Relaxed structures from a DFT study of the reaction SiHCl3(g) → SiHCl2* + Cl* (dissociative adsorption; the two halves go to the two atoms of one dimer) at whichever two nearby dimer atoms give the lowest path (bare Si and bare Si) on clean Si(001)-2×1

They can include metastable forms and reference structures, such as a clean host or a free molecule. Learned potentials proposed many of the starting structures, and made any amorphous part.

A slab (Cl3H33Si113), relaxed in r2SCAN+rVV10 with the first 64 atoms held:
149
Lattice="15.3748 0 0 0 15.3748 0 0 0 27.5" pbc="T T F"
H 1.922 0.789 6
H 5.766 0.789 6
H 9.609 0.789 6
H 13.453 0.789 6
H 1.922 3.055 6
H 5.766 3.055 6
H 9.609 3.055 6
H 13.453 3.055 6
H 1.922 4.633 6
H 5.766 4.633 6
H 9.609 4.633 6
H 13.453 4.633 6
H 1.922 6.899 6
H 5.766 6.899 6
H 9.609 6.899 6
H 13.453 6.899 6
H 1.922 8.476 6
H 5.766 8.476 6
H 9.609 8.476 6
H 13.453 8.476 6
H 1.922 10.742 6
H 5.766 10.742 6
H 9.609 10.742 6
H 13.453 10.742 6
H 1.922 12.32 6
H 5.766 12.32 6
H 9.609 12.32 6
H 13.453 12.32 6
H 1.922 14.586 6
H 5.766 14.586 6
H 9.609 14.586 6
H 13.453 14.586 6
Si 1.922 1.922 6.968
Si 5.766 1.922 6.968
Si 9.609 1.922 6.968
Si 13.453 1.922 6.968
Si 1.922 5.766 6.968
Si 5.766 5.766 6.968
Si 9.609 5.766 6.968
Si 13.453 5.766 6.968
Si 1.922 9.609 6.968
Si 5.766 9.609 6.968
Si 9.609 9.609 6.968
Si 13.453 9.609 6.968
Si 1.922 13.453 6.968
Si 5.766 13.453 6.968
Si 9.609 13.453 6.968
Si 13.453 13.453 6.968
Si 0 1.922 8.327
Si 3.844 1.922 8.327
Si 7.687 1.922 8.327
Si 11.531 1.922 8.327
Si 0 5.766 8.327
Si 3.844 5.766 8.327
Si 7.687 5.766 8.327
Si 11.531 5.766 8.327
Si 0 9.609 8.327
Si 3.844 9.609 8.327
Si 7.687 9.609 8.327
Si 11.531 9.609 8.327
Si 0 13.453 8.327
Si 3.844 13.453 8.327
Si 7.687 13.453 8.327
Si 11.531 13.453 8.327
Si 3.861 -0.001 9.687
Si 7.623 0 9.683
Si 11.545 -0.001 9.69
Si 15.31 0 9.684
Si 3.902 3.842 9.679
Si 7.673 3.843 9.686
Si 11.59 3.845 9.689
Si 15.354 3.842 9.685
Si 3.857 7.687 9.683
Si 7.63 7.687 9.678
Si 11.561 7.686 9.679
Si 15.313 7.687 9.681
Si 3.902 11.533 9.678
Si 7.674 11.532 9.685
Si 11.593 11.532 9.686
Si 15.357 11.532 9.685
Si 1.891 -0.001 10.943
Si 1.949 3.842 10.938
Si 1.89 7.687 10.942
Si 9.591 7.686 10.924
Si 1.951 11.532 10.94
Si 9.638 11.532 10.95
Si 9.573 15.372 10.948
Si 9.635 3.847 10.956
Si 13.424 -0.001 11.146
Si 5.79 3.836 11.132
Si 13.48 3.844 11.147
Si 5.741 7.687 11.13
Si 13.432 7.688 11.146
Si 5.789 11.54 11.129
Si 13.483 11.532 11.145
Si 5.739 15.373 11.146
Si 9.651 9.598 12.247
Si 1.926 1.922 12.268
Si 9.608 1.919 12.278
Si 1.92 5.762 12.265
Si 9.641 5.78 12.262
Si 1.924 9.611 12.267
Si 1.925 13.452 12.27
Si 9.609 13.452 12.285
Si 5.743 5.761 12.529
Si 5.744 9.616 12.524
Si 5.766 1.923 12.553
Si 13.456 1.92 12.557
Si 13.455 5.764 12.556
Si 13.457 9.612 12.554
Si 5.768 13.45 12.556
Si 13.456 13.454 12.557
Si 7.782 5.791 13.749
Si 7.794 9.587 13.72
Si 0.114 1.815 13.806
Si 7.79 1.803 13.816
Si 3.74 2.033 13.805
Si 11.426 2.019 13.812
Si 3.731 5.657 13.798
Si 11.418 5.702 13.796
Si 0.11 5.873 13.806
Si 0.112 9.5 13.806
Si 3.736 9.72 13.801
Si 11.42 9.686 13.79
Si 3.74 13.341 13.806
Si 11.429 13.348 13.818
Si 0.113 13.556 13.808
Si 7.791 13.56 13.825
Si 2.866 0 14.54
Si 0.999 3.846 14.54
Si 8.721 3.808 14.543
Si 2.86 7.689 14.536
Si 1.001 11.527 14.542
Si 8.723 11.555 14.563
Si 10.531 15.37 14.553
Si 8.47 7.696 14.947
Si 10.877 7.698 14.938
Si 10.931 3.86 15.238
Si 0.643 -0.001 15.259
Si 3.226 3.848 15.268
Si 0.636 7.687 15.269
Si 3.227 11.528 15.271
Si 10.944 11.513 15.257
Si 8.303 15.372 15.281
Cl 5.514 7.457 16.931
Cl 11.552 7.704 16.907
Si 7.533 7.88 17.07
Cl 7.753 9.823 17.708
H 8.075 7.001 18.126

A slab (Cl3H33Si113), relaxed in r2SCAN+rVV10 with the first 64 atoms held:
149
Lattice="15.3748 0 0 0 15.3748 0 0 0 27.5" pbc="T T F"
H 1.922 0.789 6
H 5.766 0.789 6
H 9.609 0.789 6
H 13.453 0.789 6
H 1.922 3.055 6
H 5.766 3.055 6
H 9.609 3.055 6
H 13.453 3.055 6
H 1.922 4.633 6
H 5.766 4.633 6
H 9.609 4.633 6
H 13.453 4.633 6
H 1.922 6.899 6
H 5.766 6.899 6
H 9.609 6.899 6
H 13.453 6.899 6
H 1.922 8.476 6
H 5.766 8.476 6
H 9.609 8.476 6
H 13.453 8.476 6
H 1.922 10.742 6
H 5.766 10.742 6
H 9.609 10.742 6
H 13.453 10.742 6
H 1.922 12.32 6
H 5.766 12.32 6
H 9.609 12.32 6
H 13.453 12.32 6
H 1.922 14.586 6
H 5.766 14.586 6
H 9.609 14.586 6
H 13.453 14.586 6
Si 1.922 1.922 6.968
Si 5.766 1.922 6.968
Si 9.609 1.922 6.968
Si 13.453 1.922 6.968
Si 1.922 5.766 6.968
Si 5.766 5.766 6.968
Si 9.609 5.766 6.968
Si 13.453 5.766 6.968
Si 1.922 9.609 6.968
Si 5.766 9.609 6.968
Si 9.609 9.609 6.968
Si 13.453 9.609 6.968
Si 1.922 13.453 6.968
Si 5.766 13.453 6.968
Si 9.609 13.453 6.968
Si 13.453 13.453 6.968
Si 0 1.922 8.327
Si 3.844 1.922 8.327
Si 7.687 1.922 8.327
Si 11.531 1.922 8.327
Si 0 5.766 8.327
Si 3.844 5.766 8.327
Si 7.687 5.766 8.327
Si 11.531 5.766 8.327
Si 0 9.609 8.327
Si 3.844 9.609 8.327
Si 7.687 9.609 8.327
Si 11.531 9.609 8.327
Si 0 13.453 8.327
Si 3.844 13.453 8.327
Si 7.687 13.453 8.327
Si 11.531 13.453 8.327
Si 3.859 0 9.687
Si 7.621 0.001 9.681
Si 11.546 0 9.688
Si 15.31 0 9.683
Si 3.9 3.841 9.677
Si 7.67 3.841 9.682
Si 11.589 3.844 9.688
Si 15.354 3.843 9.686
Si 3.857 7.687 9.684
Si 7.631 7.689 9.679
Si 11.563 7.688 9.678
Si 15.314 7.688 9.684
Si 3.904 11.534 9.676
Si 7.678 11.531 9.687
Si 11.59 11.53 9.69
Si 15.354 11.531 9.687
Si 1.889 0.001 10.943
Si 9.573 0 10.941
Si 1.948 3.844 10.94
Si 1.892 7.687 10.947
Si 9.594 7.689 10.923
Si 1.952 11.534 10.936
Si 9.63 3.842 10.951
Si 9.639 11.524 10.964
Si 5.737 0 11.143
Si 13.425 0.001 11.145
Si 5.788 3.832 11.125
Si 13.479 3.845 11.148
Si 5.741 7.688 11.13
Si 13.433 7.688 11.148
Si 5.792 11.543 11.126
Si 13.478 11.529 11.152
Si 9.639 5.777 12.246
Si 1.923 1.924 12.268
Si 9.605 1.917 12.278
Si 1.921 5.762 12.273
Si 1.93 9.615 12.266
Si 9.657 9.588 12.271
Si 1.925 13.452 12.268
Si 9.606 13.459 12.278
Si 5.745 5.754 12.519
Si 5.751 9.621 12.521
Si 5.765 1.922 12.551
Si 13.457 1.92 12.557
Si 13.453 5.766 12.559
Si 13.454 9.608 12.566
Si 5.768 13.452 12.552
Si 13.459 13.457 12.556
Si 7.785 5.786 13.732
Si 7.79 9.588 13.739
Si 0.114 1.817 13.81
Si 7.786 1.799 13.817
Si 3.738 2.035 13.803
Si 11.427 2.017 13.81
Si 3.741 5.647 13.799
Si 11.407 5.702 13.781
Si 0.107 5.873 13.813
Si 0.118 9.511 13.803
Si 3.746 9.734 13.798
Si 11.424 9.664 13.824
Si 3.741 13.344 13.803
Si 11.427 13.363 13.807
Si 0.115 13.564 13.81
Si 7.79 13.575 13.818
Si 2.866 0.002 14.537
Si 0.997 3.847 14.547
Si 8.72 3.804 14.53
Si 2.886 7.692 14.513
Si 1.003 11.536 14.544
Si 8.721 11.571 14.539
Si 10.522 0.002 14.555
Si 8.461 7.685 14.954
Si 10.862 7.668 14.97
Si 10.928 3.861 15.223
Si 0.678 7.695 15.236
Si 10.927 11.528 15.229
Si 0.645 0.003 15.265
Si 8.294 0.001 15.29
Si 3.225 3.844 15.273
Si 3.231 11.536 15.274
Cl 7.665 7.689 16.878
Si 11.444 7.353 17.213
Cl 13.319 6.507 17.306
H 10.527 6.435 17.919
Cl 11.464 9.124 18.245
